Relaxed structures from a DFT study of SiH2(NHtBu)2 adsorbed on TiN(111), with a full layer of O in the places of the next N, and H on one O in three

They can include metastable forms and reference structures, such as a clean host or a free molecule. Learned potentials proposed many of the starting structures, and made any amorphous part.

A slab (C8H29N65O42SiTi84), relaxed in rev-vdW-DF2 with the first 84 atoms held:
229
Lattice="13.7076 0 0 -6.8538 11.8711 0 0 0 34.0476" pbc="T T F"
O 4.569 0 5.007
O 1.631 0.566 5.007
O 12.402 1.131 5.007
O 9.465 1.696 5.007
O 6.527 2.261 5.007
O 3.59 2.826 5.007
O 0.653 3.392 5.007
O -2.284 3.956 5.007
O 8.486 4.522 5.007
O 5.549 5.087 5.007
O 2.611 5.653 5.007
O -0.327 6.219 5.007
O -3.264 6.784 5.007
O 7.506 7.348 5.007
O 4.569 7.914 5.007
O 1.632 8.479 5.007
O -1.306 9.045 5.007
O -4.243 9.61 5.007
O 6.527 10.175 5.007
O 3.59 10.741 5.007
O 0.653 11.306 5.007
Ti 9.139 0 5.958
Ti 6.201 0.566 5.958
Ti 3.264 1.131 5.958
Ti 0.327 1.696 5.958
Ti 11.097 2.261 5.958
Ti 8.159 2.826 5.958
Ti 5.222 3.392 5.958
Ti 2.284 3.956 5.958
Ti -0.653 4.522 5.958
Ti 10.117 5.087 5.958
Ti 7.18 5.653 5.958
Ti 4.243 6.219 5.958
Ti 1.306 6.784 5.958
Ti -1.632 7.348 5.958
Ti -4.569 7.914 5.958
Ti 6.201 8.479 5.958
Ti 3.264 9.045 5.958
Ti 0.327 9.61 5.958
Ti -2.611 10.175 5.958
Ti -5.549 10.741 5.958
Ti 5.222 11.306 5.958
N 0 0 7.18
N 10.77 0.566 7.18
N 7.833 1.131 7.18
N 4.896 1.696 7.18
N 1.959 2.261 7.18
N -0.979 2.826 7.18
N 9.791 3.392 7.18
N 6.854 3.956 7.18
N 3.917 4.522 7.18
N 0.979 5.087 7.18
N -1.959 5.653 7.18
N 8.812 6.219 7.18
N 5.875 6.784 7.18
N 2.937 7.348 7.18
N 0 7.914 7.18
N -2.937 8.479 7.18
N 7.833 9.045 7.18
N 4.896 9.61 7.18
N 1.959 10.175 7.18
N -0.979 10.741 7.18
N -3.917 11.306 7.18
Ti 4.569 0 8.401
Ti 1.631 0.566 8.401
Ti 12.402 1.131 8.401
Ti 9.465 1.696 8.401
Ti 6.527 2.261 8.401
Ti 3.59 2.826 8.401
Ti 0.653 3.392 8.401
Ti -2.284 3.956 8.401
Ti 8.486 4.522 8.401
Ti 5.549 5.087 8.401
Ti 2.611 5.653 8.401
Ti -0.327 6.219 8.401
Ti -3.264 6.784 8.401
Ti 7.506 7.348 8.401
Ti 4.569 7.914 8.401
Ti 1.632 8.479 8.401
Ti -1.306 9.045 8.401
Ti -4.243 9.61 8.401
Ti 6.527 10.175 8.401
Ti 3.59 10.741 8.401
Ti 0.653 11.306 8.401
N 9.137 0.002 9.627
N 6.208 0.566 9.628
N 3.266 1.126 9.626
N 0.325 1.697 9.626
N 11.103 2.261 9.627
N 8.162 2.823 9.626
N 5.223 3.392 9.625
N 2.292 3.956 9.625
N -0.653 4.517 9.625
N 10.117 5.089 9.627
N 7.187 5.653 9.627
N 4.247 6.213 9.624
N 1.304 6.784 9.623
N -1.626 7.348 9.626
N -4.566 7.91 9.627
N 6.201 8.482 9.626
N 3.271 9.047 9.625
N 0.328 9.607 9.624
N -2.612 10.177 9.627
N -5.542 10.741 9.627
N 5.224 11.303 9.626
Ti 1.962 2.259 10.85
Ti 9.796 3.39 10.85
Ti 0.983 5.082 10.843
Ti 5.882 6.782 10.848
Ti 2.944 7.346 10.84
Ti 1.963 10.175 10.848
Ti 10.774 0.563 10.851
Ti 7.84 1.132 10.866
Ti 4.9 1.694 10.852
Ti -0.975 2.825 10.868
Ti 6.86 3.954 10.85
Ti 3.924 4.519 10.861
Ti -1.954 5.652 10.851
Ti 8.815 6.216 10.866
Ti 0.004 7.913 10.864
Ti -2.931 8.475 10.851
Ti 7.839 9.043 10.85
Ti 4.9 9.61 10.868
Ti -0.972 10.74 10.851
Ti -3.911 11.304 10.867
Ti -6.849 11.867 10.851
N 1.645 0.554 12.083
N 12.407 1.139 12.085
N 9.455 1.688 12.085
N 6.539 2.252 12.086
N 3.6 2.837 12.081
N 0.644 3.385 12.078
N -2.273 3.946 12.083
N 8.494 4.534 12.084
N 5.54 5.081 12.081
N 2.624 5.644 12.069
N -0.325 6.225 12.075
N -3.263 6.78 12.088
N 7.522 7.339 12.083
N 4.576 7.925 12.078
N 1.626 8.477 12.07
N -1.292 9.032 12.081
N -4.237 9.62 12.083
N 6.519 10.17 12.084
N 3.603 10.731 12.084
N 0.659 11.312 12.086
N -2.292 11.867 12.082
Ti 2.219 3.931 13.25
Ti 1.348 6.746 13.243
Ti 6.127 0.535 13.269
Ti 3.283 1.209 13.268
Ti 0.391 1.643 13.264
Ti 11.019 2.231 13.271
Ti 8.178 2.905 13.268
Ti 5.285 3.341 13.276
Ti -0.632 4.596 13.264
Ti 10.186 5.037 13.267
Ti 7.106 5.626 13.268
Ti 4.257 6.296 13.259
Ti -1.677 7.327 13.291
Ti -4.546 7.99 13.268
Ti 6.266 8.425 13.265
Ti 3.189 9.014 13.263
Ti 0.339 9.661 13.276
Ti -2.546 10.124 13.259
Ti -5.623 10.712 13.271
Ti 5.24 11.383 13.273
Ti 2.344 11.809 13.269
O 10.774 0.56 14.298
O 4.901 1.693 14.3
O 1.965 2.265 14.296
O 9.799 3.39 14.297
O 6.861 3.955 14.298
O 0.991 5.086 14.297
O -1.947 5.647 14.3
O 5.876 6.78 14.291
O 2.932 7.336 14.278
O -2.928 8.476 14.296
O 7.841 9.04 14.296
O 1.963 10.162 14.308
O -0.971 10.737 14.293
O -6.846 11.87 14.298
O 7.837 1.128 14.409
O -0.977 2.824 14.406
O 3.914 4.539 14.401
O 8.818 6.215 14.409
O 0.03 7.902 14.403
O 4.897 9.6 14.407
O -3.909 11.303 14.408
H 7.837 1.141 15.382
H -0.981 2.83 15.38
H 3.869 4.617 15.374
H 8.815 6.211 15.382
H 0.248 7.907 15.428
H 4.884 9.576 15.38
H -3.904 11.297 15.381
H 1.624 5.293 16.122
H -1.703 9.112 16.218
H 0.953 3.078 16.398
H 3.383 3.115 16.631
H -1.501 6.607 16.618
H 3.239 7.855 16.753
H 1.044 9.076 16.826
N 0.717 8.114 16.998
N 1.966 5.48 17.075
C -1.417 9.3 17.26
H -0.885 10.265 17.305
C 0.833 3.344 17.46
Si 2.143 7.141 17.468
H -0.132 3.854 17.606
C 3.32 3.489 17.665
C -1.28 6.832 17.672
C -0.547 8.169 17.818
H 4.18 4.145 17.869
C 1.998 4.248 17.899
H -2.337 9.39 17.858
H 0.828 2.41 18.042
H -0.678 6.007 18.078
H -2.23 6.866 18.227
H 3.395 2.61 18.325
H 2.426 7.234 18.927
C -0.251 8.451 19.298
C 1.865 4.559 19.392
H 0.319 9.387 19.412
H 0.943 5.12 19.604
H 2.717 5.143 19.766
H 0.327 7.641 19.763
H -1.193 8.557 19.856
H 1.828 3.617 19.958

A slab (C8H29N65O42SiTi84), relaxed in vdW-DF2 with the first 84 atoms held:
229
Lattice="14.0279 0 0 -7.014 12.1485 0 0 0 34.8432" pbc="T T F"
O 4.676 0 5.124
O 1.669 0.579 5.124
O 12.692 1.157 5.124
O 9.686 1.736 5.124
O 6.68 2.314 5.124
O 3.674 2.892 5.124
O 0.668 3.471 5.124
O -2.338 4.049 5.124
O 8.684 4.628 5.124
O 5.678 5.206 5.124
O 2.672 5.785 5.124
O -0.334 6.364 5.124
O -3.34 6.942 5.124
O 7.682 7.52 5.124
O 4.676 8.099 5.124
O 1.67 8.677 5.124
O -1.336 9.256 5.124
O -4.342 9.835 5.124
O 6.68 10.413 5.124
O 3.674 10.992 5.124
O 0.668 11.57 5.124
Ti 9.352 0 6.098
Ti 6.346 0.579 6.098
Ti 3.34 1.157 6.098
Ti 0.334 1.736 6.098
Ti 11.356 2.314 6.098
Ti 8.35 2.892 6.098
Ti 5.344 3.471 6.098
Ti 2.338 4.049 6.098
Ti -0.668 4.628 6.098
Ti 10.354 5.206 6.098
Ti 7.348 5.785 6.098
Ti 4.342 6.364 6.098
Ti 1.336 6.942 6.098
Ti -1.67 7.52 6.098
Ti -4.676 8.099 6.098
Ti 6.346 8.677 6.098
Ti 3.34 9.256 6.098
Ti 0.334 9.835 6.098
Ti -2.672 10.413 6.098
Ti -5.678 10.992 6.098
Ti 5.344 11.57 6.098
N 0 0 7.348
N 11.022 0.579 7.348
N 8.016 1.157 7.348
N 5.01 1.736 7.348
N 2.005 2.314 7.348
N -1.002 2.892 7.348
N 10.02 3.471 7.348
N 7.014 4.049 7.348
N 4.008 4.628 7.348
N 1.002 5.206 7.348
N -2.004 5.785 7.348
N 9.018 6.364 7.348
N 6.013 6.942 7.348
N 3.006 7.52 7.348
N 0 8.099 7.348
N -3.006 8.677 7.348
N 8.016 9.256 7.348
N 5.01 9.835 7.348
N 2.005 10.413 7.348
N -1.002 10.992 7.348
N -4.008 11.57 7.348
Ti 4.676 0 8.597
Ti 1.669 0.579 8.597
Ti 12.692 1.157 8.597
Ti 9.686 1.736 8.597
Ti 6.68 2.314 8.597
Ti 3.674 2.892 8.597
Ti 0.668 3.471 8.597
Ti -2.338 4.049 8.597
Ti 8.684 4.628 8.597
Ti 5.678 5.206 8.597
Ti 2.672 5.785 8.597
Ti -0.334 6.364 8.597
Ti -3.34 6.942 8.597
Ti 7.682 7.52 8.597
Ti 4.676 8.099 8.597
Ti 1.67 8.677 8.597
Ti -1.336 9.256 8.597
Ti -4.342 9.835 8.597
Ti 6.68 10.413 8.597
Ti 3.674 10.992 8.597
Ti 0.668 11.57 8.597
N 8.352 2.888 9.85
N 5.344 3.472 9.85
N 2.345 4.049 9.85
N -0.667 4.622 9.849
N 4.345 6.358 9.848
N 1.334 6.944 9.848
N -1.664 7.521 9.849
N 3.348 9.258 9.85
N 0.336 9.831 9.849
N 9.35 0.002 9.851
N 6.353 0.58 9.851
N 3.342 1.152 9.85
N 0.332 1.737 9.851
N 11.363 2.314 9.851
N 10.353 5.209 9.851
N 7.355 5.785 9.85
N -4.674 8.094 9.851
N 6.345 8.68 9.851
N -2.673 10.415 9.851
N -5.671 10.992 9.851
N 5.346 11.566 9.851
Ti 11.026 0.577 11.097
Ti 8.022 1.159 11.127
Ti 5.014 1.733 11.098
Ti 2.008 2.312 11.096
Ti -0.998 2.892 11.129
Ti 10.025 3.47 11.095
Ti 7.02 4.047 11.095
Ti 4.015 4.625 11.124
Ti 1.007 5.202 11.091
Ti -1.999 5.785 11.097
Ti 9.02 6.362 11.126
Ti 6.019 6.94 11.094
Ti 3.012 7.517 11.09
Ti 0.004 8.099 11.125
Ti -3 8.673 11.096
Ti 8.021 9.255 11.096
Ti 5.014 9.835 11.129
Ti 2.009 10.412 11.095
Ti -0.995 10.991 11.096
Ti -4.003 11.57 11.128
Ti -7.009 12.145 11.097
N 1.682 0.57 12.367
N 12.697 1.165 12.367
N 9.678 1.73 12.366
N 6.691 2.305 12.367
N 3.681 2.901 12.365
N 0.661 3.466 12.363
N -2.328 4.04 12.365
N 8.69 4.637 12.366
N 5.671 5.202 12.364
N 2.684 5.777 12.356
N -0.331 6.37 12.358
N -3.342 6.938 12.367
N 7.695 7.512 12.365
N 4.682 8.108 12.362
N 1.665 8.676 12.355
N -1.324 9.247 12.361
N -4.337 9.843 12.364
N 6.673 10.408 12.367
N 3.685 10.983 12.367
N 0.673 11.577 12.367
N -2.344 12.145 12.365
Ti 6.259 0.544 13.584
Ti 3.359 1.25 13.584
Ti 0.407 1.675 13.579
Ti 11.266 2.281 13.584
Ti 8.37 2.984 13.581
Ti 5.418 3.411 13.583
Ti 2.257 4.021 13.569
Ti -0.647 4.716 13.578
Ti 10.431 5.148 13.579
Ti 7.261 5.754 13.581
Ti 4.358 6.456 13.578
Ti 1.391 6.895 13.561
Ti -1.736 7.495 13.595
Ti -4.651 8.189 13.582
Ti 6.42 8.615 13.579
Ti 3.252 9.223 13.58
Ti 0.348 9.905 13.588
Ti -2.599 10.354 13.569
Ti -5.766 10.96 13.585
Ti 5.363 11.661 13.586
Ti 2.407 12.08 13.58
O 11.025 0.575 14.607
O 5.016 1.733 14.609
O 2.009 2.318 14.609
O 10.026 3.47 14.606
O 7.02 4.048 14.607
O 1.012 5.206 14.609
O -1.995 5.782 14.608
O 6.014 6.939 14.603
O 3.005 7.511 14.592
O -2.998 8.675 14.604
O 8.024 9.252 14.606
O 2.007 10.404 14.614
O -0.995 10.988 14.605
O -7.007 12.147 14.609
O 8.02 1.155 14.723
O -1.002 2.891 14.72
O 4.012 4.636 14.717
O 9.024 6.362 14.723
O 0.016 8.091 14.715
O 5.011 9.827 14.723
O -4.001 11.567 14.723
H 8.022 1.162 15.693
H -1.006 2.897 15.691
H 4.008 4.667 15.689
H 9.023 6.357 15.694
H 0.119 8.106 15.719
H 5.001 9.811 15.693
H -3.995 11.56 15.694
H 1.441 5.492 16.63
H -1.869 9.451 16.662
H 0.88 3.211 16.827
H -1.778 6.897 16.953
H 3.318 3.484 17.196
H 2.977 8.025 17.236
H 0.791 9.302 17.356
N 0.479 8.342 17.523
N 1.66 5.691 17.605
C -1.663 9.571 17.724
C 0.685 3.441 17.878
H -1.124 10.513 17.868
H -0.315 3.872 17.975
C -1.61 7.06 18.019
Si 1.893 7.356 17.99
C 3.161 3.788 18.236
C -0.846 8.38 18.276
H -2.618 9.644 18.252
H 0.716 2.503 18.437
C 1.756 4.431 18.409
H -1.056 6.203 18.406
H 3.943 4.496 18.523
H -2.581 7.093 18.521
H 3.266 2.889 18.852
H 2.207 7.438 19.433
C -0.629 8.578 19.798
C 1.502 4.697 19.91
H -0.056 9.489 19.993
H 0.532 5.177 20.065
H -0.092 7.739 20.243
H 2.273 5.333 20.346
H -1.592 8.666 20.307
H 1.502 3.749 20.453
